Relaxed crystal structures

Pd5BiSe2 (I4/mmm), relaxed in r2SCAN:
{"group": "I4/mmm", "cell": {"a": 4.205, "c": 17.851}, "sites": [["Pd", "2a", 0, 0, 0], ["Pd", "8g", 0, 0.5, 0.1099], ["Bi", "2b", 0, 0, 0.5], ["Se", "4e", 0, 0, 0.1832]]}

Tl2Pd3Se4 (Fmmm), relaxed in r2SCAN:
{"group": "Fmmm", "cell": {"a": 6.256, "b": 11.328, "c": 12.544}, "sites": [["Tl", "8i", 0, 0, 0.3614], ["Pd", "4a", 0, 0, 0], ["Pd", "8e", 0.25, 0.25, 0], ["Se", "16m", 0, 0.1624, 0.131]]}

PdSbSe (P213), relaxed in PBEsol:
{"group": "P2_13", "cell": {"a": 6.313}, "sites": [["Pd", "4a", 0.2557, 0.2557, 0.2557], ["Sb", "4a", 0.6242, 0.6242, 0.6242], ["Se", "4a", 0.8687, 0.8687, 0.8687]]}

Pd2SnSe3 (P-3m1), relaxed in r2SCAN:
{"group": "P-3m1", "cell": {"a": 7.586, "c": 5.114}, "sites": [["Pd", "1a", 0, 0, 0], ["Pd", "3e", 0.5, 0, 0], ["Sn", "2d", "1/3", "2/3", 0.3579], ["Se", "6i", 0.1737, 0.8263, 0.7492]]}

Pd5Se4 (P21/c), relaxed in r2SCAN:
{"group": "P2_1/c", "cell": {"a": 6.683, "b": 4.633, "c": 11.202, "beta": 102.48}, "sites": [["Pd", "2a", 0, 0, 0], ["Pd", "4e", 0.2246, 0.1618, 0.676], ["Pd", "4e", 0.3293, 0.6706, 0.0034], ["Se", "4e", 0.0865, 0.1355, 0.3641], ["Se", "4e", 0.4865, 0.5458, 0.3561]]}

Pd5Se4 (I4/m), relaxed in r2SCAN:
{"group": "I4/m", "cell": {"a": 9.376, "c": 3.819}, "sites": [["Pd", "2a", 0, 0, 0], ["Pd", "8h", 0.3016, 0.3663, 0], ["Se", "8h", 0.0495, 0.2658, 0]]}
